Relaxed point defects in Al2BeSiN4 (Pmn21)

Each is one defect in a periodic cell, named by the atoms that it adds and removes. Nearby atoms may have rearranged, and its site needn't be the most stable one. Unless it was free, the lattice is the bulk crystal's, which may come from another functional.

Si in place of one N atom (Al32Be16N63Si17, charge -2, atomic moments summing to 0.3 μB), loosely relaxed in r2SCAN:
128
Lattice="-5.999 0 9.6468 5.999 0 9.6468 -5.999 10.3764 0" pbc="T T T"
N -2.987 4.371 1.754
N -6.061 9.528 1.794
N -1.57 1.641 1.892
N -4.536 6.87 1.892
Al -1.458 3.467 2.375
Be -2.998 6.019 2.418
Al -4.499 8.712 2.4
Si -0.135 0.771 2.477
N -0.084 0.744 4.248
N -3.005 0.766 4.206
N -5.992 6.013 4.158
N -2.986 5.966 4.188
N -4.444 3.513 4.282
N -1.518 3.513 4.274
N -7.546 8.686 4.289
N -4.437 8.703 4.301
Al 1.506 1.706 4.625
Al -1.52 1.706 4.829
Si -2.975 4.344 4.796
Al -4.484 6.892 4.801
Al -1.495 6.885 4.828
Be 0.021 4.395 4.873
Si -2.972 9.503 4.87
Be -6.016 9.55 4.881
N -2.971 4.384 6.532
N 1.464 1.675 6.647
N -6.021 4.447 6.565
N 0.015 4.442 6.614
N -8.991 9.543 6.552
N -2.992 9.533 6.608
N -5.995 9.6 6.638
N -4.548 1.694 6.698
N -1.456 1.696 6.695
N -7.451 6.879 6.706
N -4.535 6.864 6.693
N -1.443 6.864 6.713
Al -4.506 3.545 7.127
Be -2.937 0.794 7.211
Be 2.984 0.83 7.23
Si 0.009 0.867 7.235
Al -1.473 3.507 7.212
Al 1.509 3.477 7.189
Si -5.996 6.049 7.234
Al -7.489 8.683 7.235
Al -4.503 8.668 7.241
Al -1.484 8.669 7.243
Be -2.987 5.998 7.274
Si 0.016 6.045 7.256
N -2.945 0.699 8.888
N -0.02 0.843 8.989
N 3.004 0.768 9.016
N -4.524 3.621 8.957
N -2.99 5.924 9.022
N -8.987 5.963 9.039
N -6.003 6.027 8.974
N 0.025 6.023 8.997
N -7.524 3.507 9.131
N 1.565 3.513 9.1
N -1.44 3.57 9.063
N -10.443 8.698 9.126
N -7.525 8.691 9.113
N -4.453 8.689 9.122
N -1.544 8.682 9.119
Al -4.429 1.772 9.346
Al 1.497 1.701 9.62
Al 4.527 1.682 9.646
Be -5.975 4.375 9.634
Be 0.014 4.365 9.642
Al -7.492 6.898 9.636
Al -4.472 6.859 9.629
Al -1.513 6.856 9.632
Si -8.979 9.535 9.644
Si -2.996 9.524 9.645
Al -1.607 1.77 9.673
Si -3 4.216 9.674
Si 3.012 4.335 9.652
Al 1.516 6.898 9.652
Be -6.004 9.572 9.654
Be 0.009 9.56 9.675
N -0.005 4.405 11.439
N -6.032 4.51 11.419
N -2.971 4.518 11.424
N -8.934 9.483 11.392
N -3.002 9.548 11.396
N -5.975 9.601 11.442
Si -4.324 1.699 11.546
N 1.502 1.673 11.521
N -7.47 6.883 11.525
N -4.547 6.884 11.528
N -1.45 6.855 11.526
N -1.34 1.66 11.56
Al -1.552 3.47 12.03
Al 1.502 3.485 12.031
Al -1.523 8.632 12.048
Al -4.494 8.675 12.037
Si 0.072 0.84 12.07
Be 2.981 0.832 12.061
Si 0.005 6.028 12.054
Si -6.023 6.091 12.06
Be -2.957 6.062 12.071
Al -7.458 8.659 12.061
Be -2.689 0.682 12.198
Al -4.503 3.779 12.164
N 0.036 0.811 13.824
N -5.992 6.033 13.811
N -2.907 0.724 13.94
N -1.551 3.522 13.939
N -2.983 5.985 13.87
N -4.453 8.698 13.928
N -7.517 8.682 13.953
N -4.469 3.624 14.056
Al -1.466 1.714 14.467
Al 1.52 1.702 14.461
Si -2.979 4.374 14.523
Be -0.018 4.382 14.462
Al -4.485 6.9 14.468
Al -1.49 6.897 14.469
Be -5.983 9.544 14.487
Si -2.997 9.521 14.463
N -5.992 9.592 16.241
N -1.453 1.696 16.343
N -2.967 4.394 16.266
N -4.529 6.877 16.359
Si -0.017 0.84 16.856
Al -1.474 3.492 16.891
Be -2.985 6.021 16.918
Al -4.493 8.687 16.883
N -0.014 0.787 18.571

Si in place of one Be atom (Al32Be15N64Si17, charge +2), loosely relaxed in r2SCAN:
128
Lattice="-5.999 0 9.6468 5.999 0 9.6468 -5.999 10.3764 0" pbc="T T T"
N -2.993 4.368 1.756
N -6 9.606 1.788
N -1.453 1.684 1.875
N -4.538 6.862 1.885
Si -0.001 0.84 2.423
Al -1.531 3.461 2.44
Be -3.01 6.021 2.439
Al -4.503 8.679 2.404
N -2.996 0.77 4.199
N -0.001 0.819 4.164
N -6 6.002 4.171
N -2.997 5.959 4.205
N -4.457 3.511 4.308
N -1.536 3.512 4.301
N -7.54 8.7 4.296
N -4.46 8.7 4.296
Al -1.503 1.689 4.823
Al 1.501 1.689 4.823
Si -2.997 4.346 4.831
Al -4.495 6.893 4.804
Al -1.505 6.889 4.822
Si -3 9.528 4.827
Be -6 9.552 4.838
Be -0.001 4.36 4.856
N -6 4.416 6.629
N -2.997 4.376 6.583
N -0.001 4.416 6.619
N -9.002 9.563 6.575
N -6 9.61 6.611
N -2.999 9.563 6.575
N -4.541 1.671 6.705
N -1.461 1.676 6.71
N 1.459 1.676 6.71
N -7.457 6.866 6.714
N -4.542 6.866 6.714
N -1.462 6.862 6.712
Be -2.993 0.82 7.246
Si -0.002 0.849 7.242
Be 2.991 0.82 7.246
Al -4.494 3.473 7.152
Al -1.494 3.484 7.218
Al 1.491 3.483 7.219
Si -6 6.048 7.182
Be -2.991 6.016 7.248
Si -0.001 6.036 7.243
Al -7.497 8.691 7.212
Al -4.503 8.691 7.213
Al -1.498 8.678 7.222
N -6 0.817 8.984
N -2.998 0.778 9.023
N -0.001 0.821 8.991
N 2.995 0.777 9.023
N -8.992 5.963 9.031
N -5.999 5.979 9
N -3.008 5.963 9.032
N -0.001 5.998 8.993
N -7.485 3.535 9.118
N -4.515 3.537 9.119
N -1.562 3.506 9.114
N 1.56 3.507 9.115
N -10.456 8.702 9.117
N -7.535 8.709 9.109
N -4.465 8.711 9.109
N -1.544 8.701 9.117
Al 4.492 1.649 9.645
Al -4.494 1.651 9.645
Al -1.501 1.694 9.644
Al 1.499 1.695 9.644
Si -6.001 4.35 9.635
Al -7.537 6.934 9.645
Al -4.463 6.936 9.645
Al -1.495 6.896 9.64
Al 1.493 6.897 9.639
Si -9 9.532 9.65
Si -2.999 9.531 9.65
Si -2.961 4.365 9.669
Be -0.002 4.373 9.674
Si 2.961 4.366 9.669
Be -0.001 9.541 9.664
Be -6.001 9.565 9.666
N -6 4.417 11.397
N -3.009 4.368 11.403
N -0.001 4.415 11.442
N -9 9.562 11.396
N -6 9.607 11.436
N -3.001 9.562 11.396
N -4.548 1.684 11.522
N -1.461 1.678 11.534
N 1.459 1.678 11.534
N -7.456 6.867 11.523
N -4.544 6.867 11.523
N -1.462 6.863 11.533
Be -2.991 0.818 12.08
Si -0.001 0.847 12.066
Be 2.989 0.818 12.08
Al -4.471 3.461 12.087
Al -1.491 3.483 12.059
Al 1.489 3.483 12.06
Be -2.991 6.021 12.085
Si -0.001 6.038 12.067
Si -6 6.085 12.081
Al -7.498 8.692 12.057
Al -4.502 8.691 12.057
Al -1.498 8.68 12.05
N -3.005 0.77 13.846
N -0.001 0.811 13.813
N -6 5.994 13.805
N -4.466 3.513 13.949
N -3.003 5.96 13.852
N -7.54 8.695 13.943
N -4.461 8.696 13.943
N -1.545 3.511 13.954
Al -1.506 1.686 14.451
Al 1.504 1.686 14.451
Si -3.004 4.346 14.478
Be -0.002 4.365 14.469
Al -4.496 6.89 14.468
Al -1.507 6.894 14.452
Be -6.001 9.548 14.488
Si -3.001 9.527 14.474
N -3.005 4.376 16.229
N -6 9.602 16.261
N -1.461 1.671 16.352
N -4.539 6.861 16.359
Al -1.508 3.473 16.799
Si -0.001 0.838 16.879
Be -3.01 6.016 16.895
Al -4.503 8.678 16.868

Si in place of one Be atom (Al32Be15N64Si17, charge +1, atomic moments summing to 0.4 μB), loosely relaxed in r2SCAN:
128
Lattice="-5.999 0 9.6468 5.999 0 9.6468 -5.999 10.3764 0" pbc="T T T"
N -2.996 4.37 1.745
N -6 9.608 1.795
N -1.47 1.669 1.902
N -4.542 6.868 1.889
Si -0.001 0.845 2.432
Al -1.524 3.461 2.431
Be -3.009 6.023 2.433
Al -4.504 8.682 2.412
N -2.997 0.768 4.204
N -0.001 0.814 4.177
N -6 6.003 4.174
N -3 5.966 4.201
N -4.452 3.513 4.299
N -1.535 3.514 4.297
N -7.539 8.697 4.306
N -4.461 8.698 4.306
Al -1.504 1.692 4.823
Al 1.502 1.693 4.823
Si -2.991 4.35 4.821
Be -0.001 4.368 4.849
Al -4.498 6.89 4.82
Al -1.506 6.896 4.821
Si -3.001 9.529 4.834
Be -6 9.551 4.85
N -6 4.4 6.613
N -2.981 4.385 6.565
N -0.001 4.425 6.611
N -8.999 9.56 6.582
N -6 9.607 6.622
N -3.001 9.56 6.582
N -4.541 1.669 6.689
N -1.46 1.678 6.713
N 1.459 1.678 6.713
N -7.451 6.857 6.73
N -4.549 6.857 6.73
N -1.461 6.869 6.709
Al -4.475 3.476 7.134
Si -0.001 0.849 7.248
Al -1.487 3.489 7.218
Al 1.484 3.489 7.219
Si -6 6.015 7.224
Si -0.001 6.042 7.242
Al -7.496 8.683 7.228
Al -4.504 8.683 7.228
Al -1.496 8.682 7.226
Be -3.006 0.825 7.261
Be 3.004 0.825 7.261
Be -2.984 6.021 7.252
N -6 0.772 8.954
N -3.026 0.794 9.037
N -0.001 0.818 8.996
N 3.024 0.795 9.038
N -7.61 3.56 9.042
N -4.391 3.561 9.042
N -6 5.887 9.025
N -9.016 5.981 9.029
N -2.984 5.981 9.029
N -0.001 6.009 8.991
N -1.523 3.517 9.115
N 1.52 3.517 9.115
N -10.46 8.707 9.118
N -7.538 8.697 9.121
N -4.462 8.699 9.121
N -1.541 8.707 9.118
Al -1.511 1.699 9.639
Al 1.509 1.699 9.639
Si -2.935 4.375 9.647
Si 2.933 4.374 9.647
Al -7.52 6.894 9.641
Al -4.48 6.895 9.641
Al -1.49 6.91 9.643
Al 1.488 6.911 9.643
Al -4.561 1.719 9.654
Al 4.559 1.718 9.654
Si -6.001 4.119 9.686
Be -0.002 4.369 9.666
Si -9.008 9.543 9.652
Si -2.992 9.544 9.652
Be -0.002 9.547 9.659
Be -6.001 9.559 9.668
N -6 4.432 11.448
N -3.006 4.37 11.392
N -0.001 4.421 11.443
N -9.003 9.562 11.4
N -6 9.607 11.436
N -2.998 9.562 11.4
N -4.531 1.669 11.549
N -1.461 1.679 11.531
N 1.459 1.679 11.532
N -7.459 6.87 11.526
N -4.541 6.87 11.526
N -1.459 6.869 11.535
Al -7.501 8.691 12.05
Be -3.001 0.819 12.079
Si -0.001 0.85 12.059
Be 2.999 0.819 12.08
Al -4.478 3.461 12.078
Al -1.493 3.486 12.05
Al 1.49 3.486 12.05
Be -2.992 6.023 12.08
Si -0.001 6.04 12.069
Si -6 6.089 12.083
Al -4.499 8.69 12.05
Al -1.497 8.683 12.058
N -0.001 0.813 13.804
N -6 6.01 13.813
N -3.001 5.966 13.848
N -3.004 0.768 13.851
N -4.467 3.514 13.944
N -1.55 3.513 13.945
N -7.544 8.7 13.939
N -4.457 8.7 13.939
Al -1.506 1.688 14.443
Al 1.504 1.688 14.443
Si -3.01 4.35 14.468
Be -0.002 4.364 14.468
Al -4.495 6.897 14.467
Al -1.503 6.89 14.467
Be -6 9.547 14.482
Si -3 9.529 14.48
N -3.021 4.385 16.212
N -6 9.596 16.242
N -1.46 1.669 16.336
N -4.54 6.869 16.356
Al -1.527 3.476 16.78
Si -0.001 0.834 16.868
Be -3.016 6.02 16.899
Al -4.506 8.682 16.873

Si in place of one Al atom (Al79Be40N160Si41, charge +1), relaxed in r2SCAN:
320
Lattice="-5.999 -10.3764 -9.6468 -5.999 10.3764 -9.6468 5.999 0 -14.4702" pbc="T T T"
Al -4.504 -1.706 -31.353
Si -6.019 0.839 -31.368
N -5.983 0.832 -29.629
N -4.457 -1.678 -29.468
Al -4.495 -3.493 -28.948
Be -5.995 -0.825 -28.932
Si -2.998 -0.849 -28.936
Al -4.488 1.702 -28.945
N -6 -0.769 -27.157
N -2.998 -0.816 -27.189
N -3 4.374 -27.191
N -4.539 -3.513 -27.056
N -4.541 1.678 -27.063
Be -3.001 -4.364 -26.509
Al -4.504 -1.698 -26.541
Si -6.001 0.85 -26.529
Be -2.997 0.826 -26.512
Al -4.502 3.492 -26.539
Be -3 6.018 -26.512
N -6.002 0.819 -24.781
N -3.002 -4.414 -24.734
N -3.001 0.772 -24.739
N -2.997 5.965 -24.736
N -1.54 -6.855 -24.644
N -7.544 -1.671 -24.645
N -4.462 -1.673 -24.648
N -1.543 -1.677 -24.647
N -4.459 3.515 -24.648
N -1.541 3.514 -24.646
Al -1.503 -8.656 -24.127
Si -3.008 -6.03 -24.108
Be -0.052 -6.01 -24.084
Al -4.499 -3.484 -24.126
Al -1.504 -3.488 -24.128
Si -9 -0.843 -24.115
Be -6 -0.821 -24.102
Si -3.002 -0.847 -24.111
Be 0 -0.826 -24.098
Al -7.503 1.701 -24.134
Al -4.498 1.701 -24.128
Al -1.503 1.7 -24.127
Si -2.999 4.343 -24.111
Be 0.001 4.364 -24.099
Al -1.501 6.892 -24.126
Be 0.013 9.525 -24.088
N -3.002 -6.003 -22.361
N -9.003 -0.802 -22.358
N -3.001 -0.816 -22.362
N -3 4.372 -22.362
N -0.004 -5.96 -22.331
N -6.004 -0.769 -22.325
N 0 -0.771 -22.323
N -6.001 4.416 -22.326
N 0.001 4.417 -22.323
N 0.002 9.601 -22.333
N -1.46 -8.695 -22.244
N -4.543 -3.507 -22.231
N -1.458 -3.512 -22.235
N -7.472 1.671 -22.231
N -4.549 1.677 -22.233
N -1.459 1.677 -22.232
N -1.458 6.866 -22.233
Al -1.503 -6.883 -21.711
Be -3.004 -4.359 -21.687
Si -6.002 -4.335 -21.698
Si -0.001 -4.334 -21.698
Al -7.5 -1.693 -21.721
Al -4.505 -1.695 -21.714
Al -1.497 -1.697 -21.715
Be -9.012 0.841 -21.729
Si -6.004 0.848 -21.701
Be -3.001 0.825 -21.687
Si 0.001 0.85 -21.698
Al -7.493 3.488 -21.723
Al -4.503 3.491 -21.715
Al -1.496 3.49 -21.713
Be -3.002 6.012 -21.686
Si -0.001 6.035 -21.697
Al -1.5 8.673 -21.713
N 0 -4.371 -19.952
N -6.005 -4.361 -19.949
N -3.004 -4.413 -19.912
N -9.08 0.824 -19.866
N -6.015 0.819 -19.95
N -3.003 0.773 -19.911
N 0.002 0.818 -19.948
N -3 5.962 -19.911
N 0 6.005 -19.949
N -4.462 -6.862 -19.821
N -1.544 -6.861 -19.825
N 1.545 -6.871 -19.841
N -4.465 -1.67 -19.819
N -1.543 -1.673 -19.821
N 1.545 -1.674 -19.821
N -7.563 -1.647 -19.824
N -7.532 3.505 -19.826
N -4.459 3.514 -19.821
N -1.541 3.513 -19.819
N 1.544 3.511 -19.82
N -1.538 8.704 -19.823
Al -1.499 -8.674 -19.313
Be -6.005 -6.008 -19.277
Si -3.004 -6.033 -19.289
Be -0.004 -6.011 -19.28
Al -7.507 -3.477 -19.305
Al -4.499 -3.484 -19.302
Al -1.505 -3.486 -19.304
Al 1.504 -3.486 -19.304
Si -9.02 -0.851 -19.273
Be -6.001 -0.819 -19.273
Si -3.001 -0.846 -19.285
Be 0.001 -0.822 -19.274
Si 3.002 -0.846 -19.286
Al -7.498 1.71 -19.295
Al -4.499 1.701 -19.304
Al -1.503 1.699 -19.301
Al 1.505 1.699 -19.302
Si -2.998 4.341 -19.286
Be -5.989 4.365 -19.274
Be 0.001 4.362 -19.274
Al -4.497 6.888 -19.304
Al -1.503 6.888 -19.302
N -6.001 -5.959 -17.501
N -3 -6.003 -17.542
N 0.001 -5.958 -17.506
N -9.001 -0.814 -17.532
N -5.999 -0.773 -17.5
N -2.998 -0.817 -17.537
N 0.004 -0.77 -17.498
N 3.004 -0.811 -17.537
N -10.558 1.682 -17.526
N -5.999 4.416 -17.5
N -2.999 4.373 -17.537
N 0.002 4.417 -17.498
N 3.002 4.37 -17.538
N -3 9.56 -17.542
N -1.457 -8.698 -17.423
N -7.457 -3.509 -17.414
N -4.541 -3.512 -17.409
N -1.459 -3.511 -17.412
N 1.459 -3.509 -17.411
N -7.459 1.67 -17.409
N -4.542 1.677 -17.411
N -1.455 1.677 -17.407
N 1.466 1.676 -17.406
N -4.543 6.866 -17.41
N -1.458 6.866 -17.41
Be -2.999 -9.552 -16.874
Al -4.503 -6.885 -16.9
Al -1.497 -6.886 -16.898
Be -2.999 -4.362 -16.866
Si -5.999 -4.34 -16.877
Si 0 -4.337 -16.878
Al -7.49 -1.704 -16.888
Al -4.5 -1.7 -16.889
Al -1.494 -1.698 -16.891
Al 1.5 -1.697 -16.892
Be -8.955 0.808 -16.868
Si -5.991 0.844 -16.873
Be -2.995 0.824 -16.862
Si 0.004 0.85 -16.874
Be 3.003 0.825 -16.863
Al -7.489 3.487 -16.884
Al -4.5 3.49 -16.889
Al -1.495 3.49 -16.889
Al 1.497 3.49 -16.891
Si -5.999 6.038 -16.875
Be -3 6.014 -16.863
Si 0 6.037 -16.873
Al -4.503 8.679 -16.893
Al -1.497 8.679 -16.894
N -2.998 -9.603 -15.098
N -8.996 -4.418 -15.088
N -5.998 -4.375 -15.128
N -3 -4.416 -15.088
N 0.002 -4.37 -15.128
N -8.999 0.773 -15.107
N -5.997 0.817 -15.127
N -2.997 0.771 -15.087
N 0.007 0.818 -15.124
N 3.019 0.777 -15.087
N -5.999 6.01 -15.126
N -3 5.964 -15.087
N -0.002 6.009 -15.124
N -4.457 -6.862 -15.006
N -1.542 -6.864 -15.003
N -7.541 -1.678 -14.999
N -4.456 -1.678 -14.997
N -1.538 -1.676 -14.997
N 1.552 -1.672 -14.998
N 4.476 -1.658 -14.995
N -7.538 3.514 -14.998
N -4.457 3.515 -14.996
N -1.54 3.515 -14.995
N 1.542 3.513 -14.997
N -4.459 8.707 -14.997
Al -4.495 -8.675 -14.511
Be -5.998 -6.015 -14.457
Si -2.999 -6.035 -14.471
Be 0.001 -6.011 -14.455
Al -7.499 -3.492 -14.478
Al -4.497 -3.49 -14.48
Al -1.503 -3.489 -14.479
Al 1.504 -3.487 -14.479
Be -5.995 -0.826 -14.451
Si -2.997 -0.849 -14.461
Si 3.005 -0.844 -14.46
Al -7.499 1.7 -14.479
Al -4.492 1.701 -14.477
Al -1.501 1.701 -14.478
Al 1.508 1.701 -14.478
Si -8.996 4.342 -14.467
Si -2.999 4.344 -14.462
Be -5.994 4.369 -14.45
Al -4.496 6.892 -14.481
Al -1.505 6.891 -14.48
Be 0.002 -0.823 -14.45
Be -0.002 4.368 -14.449
N -5.992 -5.967 -12.671
N -3.001 -6.011 -12.716
N -5.997 -0.773 -12.678
N -3 -0.82 -12.713
N -0.001 -0.773 -12.674
N 3.001 -0.815 -12.713
N -5.998 4.422 -12.676
N -3 4.377 -12.713
N -0.002 4.421 -12.673
N -4.527 -8.702 -12.614
N -7.454 -3.517 -12.584
N -4.54 -3.518 -12.584
N -1.464 -3.518 -12.583
N 1.455 -3.513 -12.586
N -7.457 1.676 -12.589
N -4.54 1.678 -12.585
N -1.457 1.678 -12.584
N 1.459 1.677 -12.585
N -7.455 6.873 -12.584
N -4.541 6.872 -12.586
N -1.461 6.873 -12.584
Al -7.496 -6.882 -12.07
Al -4.498 -6.901 -12.096
Si -5.997 -4.344 -12.051
Si -0.002 -4.341 -12.052
Al -7.493 -1.7 -12.069
Al -4.503 -1.703 -12.067
Al -1.497 -1.703 -12.068
Al 1.495 -1.701 -12.069
Si -5.997 0.848 -12.052
Si -0.001 0.848 -12.051
Al -7.495 3.491 -12.069
Al -4.503 3.491 -12.066
Al -1.498 3.491 -12.067
Al 1.492 3.491 -12.066
Si -5.998 6.04 -12.051
Al -4.501 8.677 -12.071
Be -3.003 -4.371 -12.045
Be -2.999 0.823 -12.04
Be 2.991 0.825 -12.041
Be -3 6.016 -12.039
N -5.914 -9.484 -10.285
N -5.997 -4.392 -10.299
N -3.015 -4.449 -10.266
N -0.003 -4.374 -10.302
N -5.999 0.815 -10.303
N -3 0.767 -10.264
N 0 0.816 -10.302
N 3.002 0.774 -10.268
N -5.998 6.01 -10.302
N -3 5.966 -10.263
N -4.432 -6.98 -10.167
N -4.457 -1.686 -10.173
N -1.546 -1.686 -10.174
N 1.542 -1.676 -10.177
N -4.457 3.514 -10.173
N -1.543 3.514 -10.173
N -4.469 8.711 -10.172
Si -4.495 -8.674 -9.651
Al -4.499 -3.496 -9.653
Al -1.511 -3.499 -9.659
Al -4.496 1.699 -9.656
Al -1.505 1.699 -9.659
Al 1.503 1.701 -9.659
Al -4.498 6.885 -9.654
Si -2.977 -6.056 -9.634
Si -3.001 -0.852 -9.638
Be -0.001 -0.827 -9.63
Si 2.999 -0.847 -9.643
Si -3 4.343 -9.639
N -2.999 -6.017 -7.895
N -2.999 -0.818 -7.89
N -0.001 -0.773 -7.854
N -2.998 4.373 -7.89
N -4.539 -3.515 -7.762
N -1.463 -3.516 -7.765
N -4.539 1.677 -7.762
N -1.458 1.677 -7.765
N 1.457 1.677 -7.766
N -4.541 6.866 -7.763
Al -4.507 -6.876 -7.253
Be -2.998 -4.36 -7.217
Al -4.503 -1.698 -7.244
Al -1.497 -1.701 -7.246
Be -2.999 0.826 -7.217
Si -0.003 0.848 -7.234
Al -4.502 3.49 -7.244
Al -1.496 3.489 -7.246
Be -2.998 6.012 -7.217
N -0.002 0.817 -5.484
N -2.998 -4.415 -5.445
N -2.995 0.774 -5.439
N -1.538 3.51 -5.35
N -1.537 -1.672 -5.35
Al -1.502 -3.486 -4.832
Be 0.001 -0.821 -4.808
Al -1.5 1.7 -4.834
Si -2.998 4.338 -4.818
N 0.004 -0.761 -3.014
N -1.442 1.678 -2.928
Al -1.495 -1.694 -2.421
Si 0.022 0.863 -2.43
